Relaxed structures from a DFT study of the step F* + BF2* → BF3 (earlier: BF3 dissociates at its bond to F) on bare Ru(0001)

They can include metastable forms, forms that only their symmetry keeps from distorting, and reference structures, such as a clean host or a free molecule. Many lattices were held, and may come from another functional. Learned potentials proposed many of the starting structures, and made any amorphous part.

A slab (1 B, 3 F and 64 Ru atoms), relaxed in r2SCAN+rVV10 with the first 32 atoms held:
68
Lattice="10.788 0 0 -5.394 9.3427 0 0 0 19" pbc="T T F"
Ru 0 1.557 4.75
Ru 2.697 1.557 4.75
Ru 5.394 1.557 4.75
Ru 8.091 1.557 4.75
Ru -1.348 3.893 4.75
Ru 1.349 3.893 4.75
Ru 4.046 3.893 4.75
Ru 6.743 3.893 4.75
Ru -2.697 6.229 4.75
Ru 0 6.229 4.75
Ru 2.697 6.229 4.75
Ru 5.394 6.229 4.75
Ru -4.045 8.564 4.75
Ru -1.348 8.564 4.75
Ru 1.349 8.564 4.75
Ru 4.046 8.564 4.75
Ru 1.349 0.779 6.876
Ru 4.045 0.779 6.876
Ru 6.743 0.779 6.876
Ru 9.44 0.779 6.876
Ru 0 3.114 6.876
Ru 2.697 3.114 6.876
Ru 5.394 3.114 6.876
Ru 8.091 3.114 6.876
Ru -1.348 5.45 6.876
Ru 1.349 5.45 6.876
Ru 4.046 5.45 6.876
Ru 6.743 5.45 6.876
Ru -2.697 7.786 6.876
Ru 0 7.786 6.876
Ru 2.697 7.786 6.876
Ru 5.394 7.786 6.876
Ru 0.004 1.542 8.965
Ru 2.705 1.556 9.003
Ru 5.402 1.552 9
Ru 8.104 1.553 9.005
Ru -1.334 3.881 9.004
Ru 1.359 3.886 9.007
Ru 4.053 3.89 9.004
Ru 6.752 3.888 9.002
Ru -2.691 6.234 9.011
Ru 0.004 6.225 8.99
Ru 2.711 6.224 8.993
Ru 5.405 6.222 9.008
Ru -4.035 8.554 9.011
Ru -1.343 8.562 9.012
Ru 1.351 8.566 8.993
Ru 4.051 8.559 9.023
Ru 1.35 0.784 11.044
Ru 4.042 0.788 11.048
Ru 6.747 0.812 11.045
Ru 4.08 5.432 11.045
Ru 1.378 5.472 11.047
Ru 6.733 5.451 11.047
Ru 2.688 7.781 11.049
Ru 9.45 0.791 11.051
Ru -0.012 3.123 11.095
Ru 2.713 3.103 11.051
Ru 5.396 3.116 11.052
Ru 8.077 3.096 11.052
Ru -1.377 5.438 11.056
Ru -2.715 7.809 11.053
Ru 0.024 7.787 11.052
Ru 5.413 7.784 11.051
F 1.292 6.985 12.694
B -0.239 3.873 13.053
F -0.968 5.004 13.365
F 0.269 3.296 14.125

A slab (1 B, 3 F and 64 Ru atoms), relaxed in rev-vdW-DF2 with the first 32 atoms held:
68
Lattice="10.788 0 0 -5.394 9.3427 0 0 0 19" pbc="T T F"
Ru 0 1.557 4.75
Ru 2.697 1.557 4.75
Ru 5.394 1.557 4.75
Ru 8.091 1.557 4.75
Ru -1.348 3.893 4.75
Ru 1.349 3.893 4.75
Ru 4.046 3.893 4.75
Ru 6.743 3.893 4.75
Ru -2.697 6.229 4.75
Ru 0 6.229 4.75
Ru 2.697 6.229 4.75
Ru 5.394 6.229 4.75
Ru -4.045 8.564 4.75
Ru -1.348 8.564 4.75
Ru 1.349 8.564 4.75
Ru 4.046 8.564 4.75
Ru 1.349 0.779 6.876
Ru 4.045 0.779 6.876
Ru 6.743 0.779 6.876
Ru 9.44 0.779 6.876
Ru 0 3.114 6.876
Ru 2.697 3.114 6.876
Ru 5.394 3.114 6.876
Ru 8.091 3.114 6.876
Ru -1.348 5.45 6.876
Ru 1.349 5.45 6.876
Ru 4.046 5.45 6.876
Ru 6.743 5.45 6.876
Ru -2.697 7.786 6.876
Ru 0 7.786 6.876
Ru 2.697 7.786 6.876
Ru 5.394 7.786 6.876
Ru 0.002 1.543 8.972
Ru 2.703 1.557 9.007
Ru 5.401 1.552 9.005
Ru 8.102 1.553 9.009
Ru -1.337 3.883 9.009
Ru 1.357 3.889 9.012
Ru 4.051 3.892 9.008
Ru 6.751 3.889 9.007
Ru -2.693 6.234 9.016
Ru 0.002 6.226 8.996
Ru 2.709 6.225 9
Ru 5.402 6.223 9.012
Ru -4.037 8.556 9.016
Ru -1.345 8.563 9.018
Ru 1.35 8.567 8.998
Ru 4.049 8.56 9.028
Ru 1.348 0.786 11.061
Ru 4.042 0.788 11.064
Ru 6.745 0.812 11.061
Ru 9.447 0.79 11.067
Ru -0.011 3.125 11.107
Ru 2.711 3.105 11.066
Ru 5.394 3.116 11.067
Ru 8.076 3.099 11.068
Ru -1.382 5.441 11.072
Ru 4.076 5.434 11.061
Ru 1.375 5.466 11.063
Ru 6.734 5.451 11.064
Ru -2.713 7.806 11.068
Ru 0.016 7.789 11.068
Ru 2.691 7.784 11.065
Ru 5.409 7.785 11.067
F 1.302 6.997 12.717
B -0.25 3.853 13.08
F -0.978 4.988 13.411
F 0.257 3.245 14.149

A slab (1 B, 3 F and 64 Ru atoms), relaxed in PBEsol with the first 32 atoms held:
68
Lattice="10.788 0 0 -5.394 9.3427 0 0 0 19" pbc="T T F"
Ru 0 1.557 4.75
Ru 2.697 1.557 4.75
Ru 5.394 1.557 4.75
Ru 8.091 1.557 4.75
Ru -1.348 3.893 4.75
Ru 1.349 3.893 4.75
Ru 4.046 3.893 4.75
Ru 6.743 3.893 4.75
Ru -2.697 6.229 4.75
Ru 0 6.229 4.75
Ru 2.697 6.229 4.75
Ru 5.394 6.229 4.75
Ru -4.045 8.564 4.75
Ru -1.348 8.564 4.75
Ru 1.349 8.564 4.75
Ru 4.046 8.564 4.75
Ru 1.349 0.779 6.876
Ru 4.045 0.779 6.876
Ru 6.743 0.779 6.876
Ru 9.44 0.779 6.876
Ru 0 3.114 6.876
Ru 2.697 3.114 6.876
Ru 5.394 3.114 6.876
Ru 8.091 3.114 6.876
Ru -1.348 5.45 6.876
Ru 1.349 5.45 6.876
Ru 4.046 5.45 6.876
Ru 6.743 5.45 6.876
Ru -2.697 7.786 6.876
Ru 0 7.786 6.876
Ru 2.697 7.786 6.876
Ru 5.394 7.786 6.876
Ru 0.003 1.543 8.95
Ru 2.704 1.557 8.982
Ru 5.401 1.552 8.98
Ru 8.103 1.553 8.984
Ru -1.336 3.883 8.984
Ru 1.358 3.89 8.989
Ru 4.051 3.891 8.983
Ru 6.751 3.889 8.981
Ru -2.693 6.233 8.99
Ru 0.002 6.225 8.973
Ru 2.71 6.224 8.974
Ru 5.403 6.223 8.987
Ru -4.035 8.555 8.99
Ru -1.343 8.563 8.994
Ru 1.351 8.567 8.973
Ru 4.05 8.559 9.002
Ru 1.35 0.784 11.008
Ru 4.038 0.79 11.013
Ru 6.747 0.813 11.008
Ru 9.447 0.791 11.015
Ru 2.712 3.102 11.015
Ru 5.395 3.116 11.013
Ru 8.077 3.095 11.017
Ru -1.38 5.437 11.023
Ru 4.078 5.432 11.009
Ru 1.374 5.472 11.016
Ru 6.729 5.452 11.011
Ru -2.717 7.809 11.016
Ru 0.024 7.787 11.015
Ru 2.683 7.779 11.013
Ru 5.412 7.783 11.014
Ru -0.013 3.127 11.053
F 1.309 7.003 12.642
B -0.278 3.892 12.994
F -1.008 5.032 13.308
F 0.206 3.306 14.079
